Relaxed structures: R-3c TeO3(11-20) on I-42d AgGaTe2(110)

3 cells of TeO3(11-20) on 2 of AgGaTe2(110), with [1-102] along [1-10]; the film is strained by +1.8% and −4.0% in the plane and +1.5% along its normal. The learned potential PET-MAD placed the film on the substrate, for up to three pairs of terminations. DFT then relaxed up to 6 Å on each side of the interface, with the rest of the substrate held and the rest of the film rigid, and the same atoms of each slab alone.

The interface (20 Ag, 20 Ga, 144 O and 88 Te atoms), relaxed in r2SCAN+rVV10:
272
Lattice="5.319 7.1821 0 -9.6979 7.1821 0 0 0 56" pbc="T T F"
Te -1.161 6.201 6.658
Te -3.351 13.383 6.658
Te -3.732 2.854 7.268
Te -5.922 10.036 7.268
Ga -1.444 3.987 7.805
Ga -3.633 11.169 7.805
Ag -6.53 7.337 7.881
Ag 0.978 7.337 7.881
Ag -1.96 6.928 9.213
Ag -4.149 14.11 9.213
Te 0.125 2.63 9.379
Te -2.065 9.812 9.379
Ga 2.579 3.597 9.471
Ga 0.39 10.779 9.471
Te -4.708 6.217 9.579
Te 2.801 6.217 9.579
Te -5.873 9.812 11.603
Te 1.635 9.812 11.603
Ag -1.095 3.591 11.682
Ga -5.944 7.182 11.682
Ga 1.565 7.182 11.682
Ag -3.284 10.773 11.682
Te -8.439 6.348 11.761
Te -0.93 6.348 11.761
Te -4.684 6.348 13.837
Te 2.824 6.348 13.837
Ga 0 0 13.916
Ag -4.849 3.591 13.916
Ag 2.659 3.591 13.916
Ga -2.19 7.182 13.916
Te 0.07 2.63 13.995
Te -2.119 9.812 13.995
Te -1.024 6.221 16.072
Te -3.214 13.403 16.072
Te -3.59 2.757 16.23
Ga -1.095 3.591 16.151
Ag -5.944 7.182 16.151
Ag 1.565 7.182 16.151
Te -5.779 9.939 16.23
Ga -3.284 10.773 16.151
Te 0.165 2.757 18.306
Te -2.025 9.939 18.306
Ag 0 0 18.385
Ga -4.849 3.591 18.385
Ga 2.659 3.591 18.385
Ag -2.19 7.182 18.385
Te -4.778 6.221 18.464
Te 2.73 6.221 18.464
Te -5.873 9.812 20.54
Te 1.635 9.812 20.54
Ag -1.095 3.591 20.619
Ga -5.944 7.182 20.619
Ga 1.565 7.182 20.619
Ag -3.284 10.773 20.619
Te -8.439 6.348 20.698
Te -0.93 6.348 20.698
Te -4.643 6.357 22.761
Te 2.751 6.351 22.811
Ga 5.234 7.187 22.804
Ag 0.411 10.799 22.816
Ga -2.15 7.192 22.858
Ag -7.033 10.771 22.867
Te 0.068 2.645 22.97
Te -2.162 9.808 23
Te -8.293 6.185 24.696
Te 1.73 9.8 25.02
Ga -1.242 3.623 25.071
Te -1.061 6.263 25.091
Ag -5.665 7.363 25.101
Ga -3.463 10.831 25.062
Ag 1.691 6.993 25.364
Te -5.924 10.083 25.372
Ag -3.347 6.485 26.518
Ag 0.026 0.294 26.566
Te 0.496 2.885 26.89
O -0.782 9.259 26.861
Ga 0.423 10.669 27.088
Te -2.62 9.422 27.301
Te -5.818 5.855 27.433
Te 3.143 6.465 27.617
Ga -6.152 11.111 27.909
O -4.564 10.284 28.506
O 1.298 9.989 28.6
O -0.244 2.986 28.752
O -2.053 10.265 29.005
O -7.215 10.176 29.096
O -3.481 12.555 29.432
O -3.442 5.223 29.506
O 1.014 5.316 29.47
Te 1.013 3.559 30.149
Te -3.712 7.229 30.142
Te 1.201 7.222 30.091
Te -8.758 7.289 30.113
Te -3.589 10.8 30.103
Te -3.862 3.587 30.292
O -5.54 4.117 30.945
O -7.084 6.838 30.93
O 2.889 6.813 30.929
O -3.68 9.069 30.869
O 0.971 1.88 31.004
O -2.032 6.856 30.958
O 1.492 9.066 31.016
O -5.219 11.309 30.981
O -0.596 4.121 31.064
O 2 4.18 31.708
O -4.63 6.708 31.715
O -2.654 11.357 31.692
O -4.355 13.907 31.681
O 0.402 6.741 31.795
O -3.014 4.211 31.885
O -1.458 1.872 32.016
O -6.152 9.042 31.963
O -1.131 9.048 31.971
Te -6.246 7.259 32.624
Te 3.749 7.251 32.619
Te -1.099 10.84 32.633
Te -6.112 10.854 32.613
Te -1.393 3.666 32.707
Te -1.205 7.247 32.665
O -6.32 5.46 33.267
O 3.68 5.465 33.283
O -1.313 5.471 33.36
O -7.847 7.727 33.528
O -2.836 7.732 33.53
O -4.497 10.383 33.536
O 0.506 10.367 33.546
O 0.214 3.17 33.565
O 2.167 7.75 33.556
O -0.637 0.548 34.231
O -5.33 7.744 34.232
O -6.998 10.359 34.243
O -1.997 10.351 34.244
O -2.291 3.153 34.304
O -0.335 7.772 34.274
O -3.827 5.462 34.486
O 1.185 5.464 34.487
O -3.496 12.643 34.487
Te -3.9 3.668 35.163
Te 1.106 3.668 35.163
Te -8.748 7.257 35.164
Te -3.742 7.257 35.164
Te 1.264 7.257 35.164
Te -3.587 10.85 35.163
O 1.027 1.871 35.834
O -3.665 9.053 35.834
O 1.341 9.053 35.834
O -5.538 4.189 36.027
O -0.533 4.189 36.027
O -7.111 6.735 36.027
O -2.105 6.735 36.027
O 2.901 6.735 36.027
O -5.225 11.371 36.027
O -3.032 4.189 36.775
O 1.974 4.189 36.775
O -4.61 6.734 36.776
O 0.396 6.734 36.776
O -2.718 11.371 36.775
O -4.297 13.916 36.776
O -1.477 1.871 36.97
O -6.169 9.053 36.97
O -1.163 9.053 36.97
Te -1.396 3.666 37.643
Te -6.246 7.259 37.642
Te -1.24 7.259 37.642
Te 3.765 7.259 37.642
Te -6.088 10.848 37.643
Te -1.083 10.848 37.643
O -6.324 5.462 38.314
O -1.319 5.462 38.314
O 3.687 5.462 38.314
O 0.241 3.144 38.506
O -7.884 7.78 38.506
O -2.879 7.78 38.506
O 2.127 7.78 38.506
O -4.451 10.326 38.506
O 0.555 10.326 38.506
O -0.686 0.598 39.255
O -2.264 3.143 39.256
O -5.378 7.78 39.255
O -0.372 7.78 39.255
O -6.956 10.325 39.256
O -1.95 10.325 39.256
O -3.823 5.462 39.45
O 1.183 5.462 39.45
O -3.51 12.644 39.45
Te -3.9 3.668 40.121
Te 1.106 3.668 40.121
Te -8.748 7.257 40.123
Te -3.742 7.257 40.123
Te 1.264 7.257 40.123
Te -3.587 10.85 40.121
O 1.027 1.871 40.793
O -3.665 9.053 40.793
O 1.341 9.053 40.793
O -5.538 4.189 40.986
O -0.533 4.189 40.986
O -7.111 6.735 40.985
O -2.105 6.735 40.985
O 2.901 6.735 40.985
O -5.225 11.371 40.986
O -3.032 4.189 41.734
O 1.974 4.189 41.734
O -4.61 6.734 41.735
O 0.396 6.734 41.735
O -2.718 11.371 41.734
O -4.297 13.916 41.735
O -1.477 1.871 41.929
O -6.169 9.053 41.929
O -1.163 9.053 41.929
Te -1.396 3.666 42.602
Te -6.246 7.259 42.601
Te -1.24 7.259 42.601
Te 3.765 7.259 42.601
Te -6.088 10.848 42.602
Te -1.083 10.848 42.602
O -6.325 5.463 43.308
O -1.319 5.463 43.308
O 3.687 5.463 43.308
O 0.209 3.147 43.518
O -7.858 7.771 43.504
O -2.852 7.771 43.504
O 2.153 7.771 43.504
O -4.483 10.329 43.518
O 0.523 10.329 43.518
O -0.668 0.574 44.247
O -5.36 7.756 44.247
O -0.354 7.756 44.247
O -2.279 3.176 44.252
O -6.971 10.358 44.252
O -1.966 10.358 44.252
O -3.834 5.453 44.46
O 1.172 5.453 44.46
O -3.52 12.636 44.46
Te -3.902 3.661 45.133
Te 1.103 3.661 45.133
Te -8.745 7.258 45.125
Te -3.74 7.258 45.125
Te 1.266 7.258 45.125
Te -3.589 10.843 45.133
O 1.054 1.869 45.822
O -3.638 9.051 45.822
O 1.367 9.051 45.822
O -5.516 4.206 46.039
O -0.51 4.206 46.039
O -7.137 6.7 45.999
O -2.131 6.7 45.999
O 2.875 6.7 45.999
O -5.202 11.388 46.039
O -1.433 1.847 46.759
O -4.535 6.809 46.838
O 0.47 6.809 46.838
O -6.125 9.029 46.759
O -1.119 9.029 46.759
O -4.222 13.991 46.838
O -3.084 4.1 46.862
O 1.922 4.1 46.862
O -2.77 11.282 46.862
Te -1.396 3.644 47.643
Te -6.234 7.318 47.581
Te -1.229 7.318 47.581
Te 3.777 7.318 47.581
Te -6.088 10.826 47.643
Te -1.082 10.826 47.643
O -6.362 5.587 48.327
O -1.357 5.587 48.327
O 3.649 5.587 48.327
O -7.309 8.109 49.03
O -2.303 8.109 49.03
O 2.703 8.109 49.03
O -1.092 0.917 49.318
O -5.784 8.099 49.318
O -0.778 8.099 49.318

The strained slab of R-3c TeO3(11-20) alone (144 O and 48 Te atoms), relaxed in r2SCAN+rVV10:
192
Lattice="5.319 7.1821 0 -9.6979 7.1821 0 0 0 34.56" pbc="T T F"
O 0.53 2.811 6.918
O -1.098 10.803 6.922
O 0.151 10.232 7.001
O -7.588 9.948 7.147
O -4.588 9.773 7.314
O -3.525 5.301 7.695
O 1.231 5.272 7.847
O -1.91 9.957 7.775
O -3.457 12.479 7.818
O 2.067 9.222 8.416
Te -3.971 3.736 8.508
Te 1.249 7.107 8.479
Te -8.765 7.214 8.514
Te -3.62 10.72 8.524
Te 1.094 3.509 8.618
Te -3.705 7.504 8.56
O -0.587 4.088 9.343
O -7.088 6.828 9.322
O 2.928 6.824 9.312
O -2.044 6.861 9.337
O -5.528 4.207 9.443
O 0.985 1.839 9.456
O -5.209 11.349 9.463
O -3.487 9.082 9.594
O 2.014 4.199 10.142
O -4.653 6.758 10.055
O -2.682 11.403 10.146
O -4.341 13.889 10.121
O -3.053 4.136 10.172
O 0.437 6.811 10.161
O -1.512 1.857 10.398
O -6.148 9.063 10.36
O -0.952 9.069 10.37
Te -1.43 3.669 11.026
Te -6.237 7.267 11.015
Te -1.224 7.283 11.028
Te 3.771 7.251 11.037
Te -6.081 10.863 11.046
Te -1.121 10.878 11.045
O -1.304 5.479 11.647
O -6.308 5.494 11.707
O 3.648 5.482 11.722
O 0.189 3.212 11.931
O -7.842 7.746 11.928
O -2.828 7.756 11.925
O 2.168 7.756 11.935
O -4.495 10.372 11.964
O 0.496 10.4 11.959
O -0.637 0.58 12.638
O -5.322 7.769 12.622
O -7.002 10.358 12.646
O -2.302 3.194 12.658
O -0.333 7.75 12.651
O -1.992 10.351 12.659
O -3.808 5.482 12.88
O 1.179 5.477 12.881
O -3.509 12.658 12.877
Te -3.901 3.683 13.555
Te 1.105 3.683 13.555
Te -8.748 7.272 13.556
Te -3.743 7.272 13.556
Te 1.263 7.272 13.556
Te -3.587 10.865 13.555
O 1.027 1.886 14.226
O -3.665 9.068 14.226
O 1.34 9.068 14.226
O -5.539 4.204 14.419
O -0.533 4.204 14.419
O -7.111 6.75 14.419
O -2.106 6.75 14.419
O 2.9 6.75 14.419
O -5.225 11.386 14.419
O -3.032 4.204 15.167
O 1.973 4.204 15.167
O -4.611 6.749 15.168
O 0.395 6.749 15.168
O -2.719 11.386 15.167
O -4.297 13.931 15.168
O -1.477 1.886 15.362
O -6.17 9.068 15.362
O -1.164 9.068 15.362
Te -1.396 3.681 16.035
Te -6.247 7.274 16.034
Te -1.241 7.274 16.034
Te 3.765 7.274 16.034
Te -6.089 10.863 16.035
Te -1.083 10.863 16.035
O -6.325 5.477 16.706
O -1.319 5.477 16.706
O 3.686 5.477 16.706
O 0.241 3.159 16.898
O -7.885 7.795 16.898
O -2.879 7.795 16.898
O 2.126 7.795 16.898
O -4.452 10.341 16.898
O 0.554 10.341 16.898
O -0.686 0.612 17.647
O -2.265 3.158 17.648
O -5.378 7.795 17.647
O -0.373 7.795 17.647
O -6.957 10.34 17.648
O -1.951 10.34 17.648
O -3.824 5.477 17.841
O 1.182 5.477 17.841
O -3.51 12.659 17.841
Te -3.901 3.683 18.513
Te 1.105 3.683 18.513
Te -8.748 7.272 18.515
Te -3.743 7.272 18.515
Te 1.263 7.272 18.515
Te -3.587 10.865 18.513
O 1.027 1.886 19.185
O -3.665 9.068 19.185
O 1.34 9.068 19.185
O -5.539 4.204 19.377
O -0.533 4.204 19.377
O -7.111 6.75 19.377
O -2.106 6.75 19.377
O 2.9 6.75 19.377
O -5.225 11.386 19.377
O -3.032 4.204 20.126
O 1.973 4.204 20.126
O -4.611 6.749 20.127
O 0.395 6.749 20.127
O -2.719 11.386 20.126
O -4.297 13.931 20.127
O -1.477 1.886 20.321
O -6.17 9.068 20.321
O -1.164 9.068 20.321
Te -1.396 3.681 20.994
Te -6.247 7.274 20.992
Te -1.241 7.274 20.992
Te 3.765 7.274 20.992
Te -6.089 10.863 20.994
Te -1.083 10.863 20.994
O -6.325 5.477 21.7
O -1.32 5.477 21.7
O 3.686 5.477 21.7
O 0.209 3.162 21.91
O -7.858 7.786 21.896
O -2.853 7.786 21.896
O 2.153 7.786 21.896
O -4.483 10.344 21.91
O 0.522 10.344 21.91
O -0.668 0.589 22.639
O -2.28 3.191 22.643
O -5.361 7.771 22.639
O -0.355 7.771 22.639
O -6.972 10.373 22.643
O -1.967 10.373 22.643
O -3.834 5.468 22.852
O 1.171 5.468 22.852
O -3.521 12.65 22.852
Te -3.903 3.676 23.525
Te 1.103 3.676 23.525
Te -8.746 7.272 23.517
Te -3.74 7.272 23.517
Te 1.265 7.272 23.517
Te -3.59 10.858 23.525
O 1.053 1.884 24.214
O -3.639 9.066 24.214
O 1.367 9.066 24.214
O -5.516 4.221 24.431
O -0.511 4.221 24.431
O -7.137 6.715 24.391
O -2.132 6.715 24.391
O 2.874 6.715 24.391
O -5.203 11.403 24.431
O -1.433 1.862 25.151
O -4.536 6.823 25.23
O 0.47 6.823 25.23
O -6.126 9.044 25.151
O -1.12 9.044 25.151
O -4.223 14.005 25.23
O -3.084 4.115 25.254
O 1.921 4.115 25.254
O -2.771 11.297 25.254
Te -1.396 3.659 26.035
Te -6.235 7.333 25.973
Te -1.23 7.333 25.973
Te 3.776 7.333 25.973
Te -6.088 10.841 26.035
Te -1.083 10.841 26.035
O -6.363 5.602 26.719
O -1.357 5.602 26.719
O 3.648 5.602 26.719
O -7.309 8.124 27.422
O -2.304 8.124 27.422
O 2.702 8.124 27.422
O -1.092 0.932 27.71
O -5.785 8.114 27.71
O -0.779 8.114 27.71

The interface (20 Ag, 20 Ga, 144 O and 88 Te atoms), relaxed in r2SCAN+rVV10:
272
Lattice="5.319 7.1821 0 -9.6979 7.1821 0 0 0 56" pbc="T T F"
Te -1.161 6.201 6.619
Te -3.351 13.383 6.619
Te -3.732 2.854 7.229
Te -5.922 10.036 7.229
Ga -1.444 3.987 7.766
Ag -6.53 7.337 7.842
Ag 0.978 7.337 7.842
Ga -3.633 11.169 7.766
Ag -1.96 6.928 9.173
Ag -4.149 14.11 9.173
Te 0.125 2.63 9.34
Te -2.065 9.812 9.34
Ga 2.579 3.597 9.432
Ga 0.39 10.779 9.432
Te -4.708 6.217 9.54
Te 2.801 6.217 9.54
Ag -1.095 3.591 11.643
Ga -5.944 7.182 11.643
Ga 1.565 7.182 11.643
Te -5.873 9.812 11.564
Te 1.635 9.812 11.564
Ag -3.284 10.773 11.643
Te -8.439 6.348 11.722
Te -0.93 6.348 11.722
Te -4.684 6.348 13.798
Te 2.824 6.348 13.798
Ga 0 0 13.877
Ag -4.849 3.591 13.877
Ag 2.659 3.591 13.877
Ga -2.19 7.182 13.877
Te 0.07 2.63 13.956
Te -2.119 9.812 13.956
Te -1.024 6.221 16.032
Te -3.214 13.403 16.032
Ga -1.095 3.591 16.111
Ag -5.944 7.182 16.111
Ag 1.565 7.182 16.111
Ga -3.284 10.773 16.111
Te -3.59 2.757 16.191
Te -5.779 9.939 16.191
Ag 0 0 18.346
Te 0.165 2.757 18.267
Ga -4.849 3.591 18.346
Ga 2.659 3.591 18.346
Ag -2.19 7.182 18.346
Te -2.025 9.939 18.267
Te -4.778 6.221 18.425
Te 2.73 6.221 18.425
Te -5.873 9.812 20.501
Te 1.635 9.812 20.501
Ag -1.095 3.591 20.58
Ga -5.944 7.182 20.58
Ga 1.565 7.182 20.58
Ag -3.284 10.773 20.58
Te -8.439 6.348 20.659
Te -0.93 6.348 20.659
Te -4.629 6.29 22.703
Ag 2.666 3.647 22.806
Te 2.772 6.4 22.755
Ga -2.141 7.228 22.84
Ga 5.281 7.181 22.776
Te -1.975 9.847 22.827
Te 0.106 2.628 22.907
Ag -4.637 3.486 23.016
Ag -6.301 7.355 24.589
Te -0.987 6.279 25.041
Te -5.626 9.964 25.04
Te -3.442 13.315 24.962
Ga -0.912 3.65 25.108
Ga -3.089 10.635 25.067
Ag 1.618 7.147 25.186
Te -3.393 2.794 25.395
Te -5.676 6.379 27.133
Te 3.447 6.883 27.225
Te -1.89 9.743 27.165
Te 0.485 3.316 27.331
Ag -2.308 6.91 27.3
Ag -8.732 7.757 27.347
Ga -6.606 10.719 27.309
Ga -4.91 3.813 27.359
O -5.894 12.312 27.868
O -4.356 7.25 28.119
O -7.138 6.379 28.343
O 2.258 7.276 28.781
O -6.256 9.7 28.841
O -4.271 3.732 29.047
O -2.049 5.863 29.491
O -3.968 10.964 29.634
O -0.897 1.356 29.713
Te -4.027 5.353 30.253
Te -0.485 6.591 30.287
Te -1.952 11.513 30.372
Te 1.031 1.839 30.458
Te 2.916 7.824 30.539
Te -5.386 10.156 30.462
O -1.385 8.075 31.122
O -4.477 8.673 31.127
O 0.111 3.351 31.166
O 3.84 6.326 31.191
O 1.263 7.451 31.21
O -2.931 12.931 31.215
O -2.974 4.056 31.261
O -5.671 4.843 31.26
O -7.033 9.767 31.311
O -2.279 10.363 31.889
O -2.087 1.759 32.039
O -0.682 5.668 31.951
O -9.016 8.057 32.05
O -5.09 11.246 32.022
O -3.659 6.413 32.058
O 1.918 4.925 32.213
O -6.357 7.288 32.218
O 0.45 9.684 32.214
Te -1.248 9.043 32.834
Te -3.167 3.102 32.886
Te 0.228 4.28 32.883
Te 3.63 5.423 32.915
Te -8.014 6.648 32.903
Te -4.592 7.766 32.886
O -2.927 8.478 33.53
O -1.46 3.705 33.553
O -4.391 13.238 33.567
O 1.16 2.878 33.774
O -4.12 4.441 33.817
O 2.717 6.856 33.764
O -0.31 7.66 33.77
O -5.51 9.22 33.77
O -1.769 12.429 33.766
O 0.458 5.285 34.488
O -4.848 6.841 34.539
O -7.797 7.663 34.502
O 1.96 9.231 34.483
O -1.045 10.064 34.458
O -6.318 11.612 34.509
O -0.73 1.272 34.724
O -2.194 6.059 34.724
O -3.664 10.864 34.728
Te 0.962 1.864 35.403
Te -3.885 5.454 35.402
Te -0.498 6.652 35.403
Te 2.893 7.848 35.402
Te -5.345 10.242 35.402
Te -1.957 11.44 35.403
O -5.58 4.855 36.073
O 1.198 7.249 36.073
O -7.04 9.643 36.073
O -0.015 3.277 36.266
O -2.908 4.039 36.266
O 3.87 6.433 36.266
O -1.475 8.065 36.266
O -4.368 8.827 36.266
O -2.934 12.853 36.266
O -2.18 1.648 37.014
O -0.745 5.669 37.015
O -3.64 6.436 37.014
O -8.983 8.063 37.015
O -2.205 10.457 37.015
O -5.099 11.224 37.014
O 1.928 4.854 37.209
O -6.31 7.248 37.209
O 0.469 9.642 37.209
Te -3.157 3.061 37.882
Te 0.234 4.257 37.881
Te 3.621 5.455 37.882
Te -8.004 6.651 37.881
Te -4.617 7.849 37.882
Te -1.226 9.045 37.881
O -1.461 3.658 38.553
O -2.921 8.446 38.553
O -4.381 13.235 38.553
O 1.211 2.842 38.745
O -4.134 4.474 38.745
O -7.028 5.236 38.745
O 2.644 6.868 38.745
O -0.249 7.63 38.745
O -5.594 9.262 38.745
O 0.479 5.239 39.493
O -4.864 6.866 39.495
O -7.759 7.633 39.493
O 1.914 9.26 39.495
O -0.98 10.027 39.493
O -6.324 11.654 39.495
O -0.731 1.263 39.688
O -2.191 6.051 39.688
O -3.651 10.839 39.688
Te 0.962 1.864 40.361
Te -3.885 5.454 40.36
Te -0.498 6.652 40.361
Te 2.893 7.848 40.36
Te -5.345 10.242 40.36
Te -1.957 11.44 40.361
O -5.58 4.855 41.032
O 1.198 7.249 41.032
O -7.04 9.643 41.032
O -0.015 3.277 41.224
O -2.908 4.039 41.224
O 3.87 6.433 41.224
O -1.475 8.065 41.224
O -4.368 8.827 41.224
O -2.934 12.853 41.224
O -2.18 1.648 41.973
O -0.745 5.669 41.974
O -3.64 6.436 41.973
O -8.983 8.063 41.974
O -2.205 10.457 41.974
O -5.099 11.224 41.973
O 1.928 4.854 42.168
O -6.31 7.248 42.168
O 0.469 9.642 42.168
Te -3.157 3.061 42.841
Te 0.234 4.257 42.839
Te 3.621 5.455 42.841
Te -8.004 6.651 42.839
Te -4.617 7.849 42.841
Te -1.226 9.045 42.839
O -1.462 3.66 43.546
O -2.922 8.448 43.546
O -4.381 13.236 43.546
O 1.191 2.858 43.75
O -4.117 4.459 43.75
O -7.047 5.252 43.75
O 2.662 6.853 43.75
O -0.268 7.646 43.75
O -5.576 9.247 43.75
O 0.461 5.235 44.486
O -4.843 6.875 44.491
O -7.777 7.629 44.486
O 1.935 9.27 44.491
O -0.999 10.023 44.486
O -6.303 11.664 44.491
O -0.734 1.262 44.698
O -2.194 6.05 44.698
O -3.654 10.838 44.698
Te 0.974 1.842 45.371
Te -3.901 5.474 45.371
Te -0.486 6.63 45.371
Te 2.877 7.868 45.371
Te -5.361 10.262 45.371
Te -1.945 11.418 45.371
O -5.586 4.865 46.062
O 1.193 7.259 46.062
O -7.045 9.653 46.062
O -0.034 3.213 46.236
O -2.892 4.107 46.244
O 3.887 6.501 46.244
O -1.493 8.001 46.236
O -4.351 8.895 46.244
O -2.953 12.79 46.236
O 1.922 4.873 46.999
O -6.316 7.268 46.999
O 0.463 9.662 46.999
O -0.661 5.708 47.091
O -3.727 6.39 47.097
O -8.9 8.102 47.091
O 3.052 8.784 47.097
O -2.121 10.496 47.091
O -5.187 11.178 47.097
Te -3.211 3.121 47.847
Te 0.294 4.191 47.843
Te 3.567 5.515 47.847
Te -7.945 6.585 47.843
Te -4.671 7.909 47.847
Te -1.166 8.979 47.843
O -1.462 3.668 48.535
O -2.922 8.456 48.535
O -4.381 13.244 48.535
O 1.127 3.558 49.291
O -4.028 3.669 49.34
O -7.111 5.952 49.291
O 2.751 6.063 49.34
O -0.333 8.346 49.291
O -5.487 8.457 49.34

The strained slab of R-3c TeO3(11-20) alone (144 O and 48 Te atoms), relaxed in r2SCAN+rVV10:
192
Lattice="5.319 7.1821 0 -9.6979 7.1821 0 0 0 33.6" pbc="T T F"
O -4.739 6.136 6.646
O 2.038 8.532 6.646
O -6.199 10.925 6.647
O 0.386 5.922 6.656
O -7.852 8.316 6.656
O -1.073 10.71 6.657
O -0.719 1.257 7.435
O -2.178 6.045 7.436
O -3.637 10.833 7.437
Te 1.031 1.788 8.091
Te -3.925 5.506 8.09
Te -0.429 6.576 8.091
Te 2.853 7.9 8.09
Te -5.385 10.294 8.091
Te -1.888 11.364 8.091
O 0.106 3.31 8.854
O -3.003 3.983 8.852
O -5.568 4.849 8.916
O 3.775 6.377 8.852
O 1.21 7.243 8.916
O -1.353 8.098 8.855
O -4.462 8.77 8.852
O -7.028 9.636 8.916
O -2.812 12.887 8.855
O -2.17 1.698 9.691
O -0.727 5.598 9.692
O -3.629 6.487 9.691
O -8.964 7.991 9.692
O -2.186 10.386 9.693
O -5.088 11.274 9.692
O 1.941 4.846 9.912
O -6.298 7.24 9.911
O 0.481 9.634 9.912
Te -3.152 3.066 10.561
Te 0.255 4.23 10.561
Te 3.627 5.459 10.561
Te -7.982 6.623 10.562
Te -4.612 7.854 10.561
Te -1.204 9.018 10.562
O -1.448 3.647 11.216
O -2.908 8.435 11.216
O -4.367 13.223 11.216
O 1.18 2.842 11.462
O -4.077 4.453 11.461
O -7.058 5.236 11.462
O 2.702 6.847 11.461
O -0.279 7.63 11.462
O -5.537 9.242 11.461
O 0.451 5.249 12.177
O -4.808 6.832 12.176
O -7.787 7.643 12.178
O 1.971 9.227 12.176
O -1.008 10.037 12.177
O -6.268 11.62 12.176
O -0.718 1.252 12.409
O -2.178 6.04 12.409
O -3.638 10.829 12.409
Te 0.975 1.852 13.085
Te -3.872 5.442 13.084
Te -0.484 6.64 13.085
Te 2.907 7.836 13.084
Te -5.331 10.23 13.084
Te -1.944 11.428 13.085
O -5.567 4.844 13.755
O 1.212 7.238 13.755
O -7.027 9.632 13.755
O -0.002 3.265 13.947
O -2.895 4.027 13.948
O 3.883 6.421 13.948
O -1.461 8.053 13.947
O -4.355 8.815 13.948
O -2.921 12.842 13.947
O -2.167 1.636 14.696
O -0.732 5.657 14.697
O -3.627 6.424 14.696
O -8.97 8.051 14.697
O -2.192 10.445 14.697
O -5.086 11.213 14.696
O 1.942 4.842 14.891
O -6.297 7.236 14.891
O 0.482 9.63 14.891
Te -3.144 3.049 15.564
Te 0.247 4.245 15.563
Te 3.635 5.443 15.564
Te -7.991 6.639 15.563
Te -4.603 7.837 15.564
Te -1.212 9.033 15.563
O -1.448 3.647 16.234
O -2.908 8.435 16.234
O -4.367 13.223 16.234
O 1.224 2.83 16.427
O -4.121 4.462 16.427
O -7.014 5.224 16.427
O 2.658 6.856 16.427
O -0.236 7.618 16.427
O -5.58 9.251 16.427
O 0.493 5.227 17.175
O -4.851 6.854 17.176
O -7.746 7.622 17.175
O 1.928 9.248 17.176
O -0.967 10.016 17.175
O -6.311 11.642 17.176
O -0.718 1.251 17.37
O -2.178 6.039 17.37
O -3.637 10.827 17.37
Te 0.975 1.852 18.043
Te -3.872 5.442 18.042
Te -0.484 6.64 18.043
Te 2.907 7.836 18.042
Te -5.331 10.23 18.042
Te -1.944 11.428 18.043
O -5.567 4.844 18.714
O 1.212 7.238 18.714
O -7.027 9.632 18.714
O -0.002 3.265 18.906
O -2.895 4.027 18.906
O 3.883 6.421 18.906
O -1.461 8.053 18.906
O -4.355 8.815 18.906
O -2.921 12.842 18.906
O -2.167 1.636 19.655
O -0.732 5.657 19.656
O -3.627 6.424 19.655
O -8.97 8.051 19.656
O -2.192 10.445 19.656
O -5.086 11.213 19.655
O 1.942 4.842 19.849
O -6.297 7.236 19.849
O 0.482 9.63 19.849
Te -3.144 3.049 20.523
Te 0.247 4.245 20.521
Te 3.635 5.443 20.523
Te -7.991 6.639 20.521
Te -4.603 7.837 20.523
Te -1.212 9.033 20.521
O -1.449 3.648 21.228
O -2.908 8.436 21.228
O -4.368 13.224 21.228
O 1.204 2.846 21.432
O -4.103 4.447 21.432
O -7.034 5.24 21.432
O 2.675 6.841 21.432
O -0.255 7.635 21.432
O -5.563 9.235 21.432
O 0.474 5.223 22.168
O -4.83 6.864 22.172
O -7.764 7.617 22.168
O 1.948 9.258 22.172
O -0.985 10.011 22.168
O -6.29 11.652 22.172
O -0.721 1.25 22.38
O -2.181 6.038 22.38
O -3.64 10.826 22.38
Te 0.987 1.83 23.053
Te -3.888 5.462 23.053
Te -0.472 6.618 23.053
Te 2.891 7.856 23.053
Te -5.348 10.251 23.053
Te -1.932 11.406 23.053
O -5.572 4.854 23.744
O 1.206 7.248 23.744
O -7.032 9.642 23.744
O -0.02 3.201 23.918
O -2.879 4.095 23.925
O 3.9 6.489 23.925
O -1.48 7.99 23.918
O -4.338 8.883 23.925
O -2.94 12.778 23.918
O 1.936 4.862 24.681
O -6.303 7.256 24.681
O 0.476 9.65 24.681
O -0.648 5.697 24.773
O -3.714 6.378 24.779
O -8.886 8.091 24.773
O 3.065 8.772 24.779
O -2.108 10.485 24.773
O -5.173 11.166 24.779
Te -3.198 3.109 25.529
Te 0.307 4.179 25.525
Te 3.581 5.503 25.529
Te -7.931 6.573 25.525
Te -4.657 7.897 25.529
Te -1.153 8.967 25.525
O -1.449 3.656 26.217
O -2.908 8.444 26.217
O -4.368 13.232 26.217
O 1.14 3.546 26.973
O -4.014 3.657 27.022
O -7.098 5.94 26.973
O 2.764 6.051 27.022
O -0.319 8.334 26.973
O -5.474 8.445 27.022
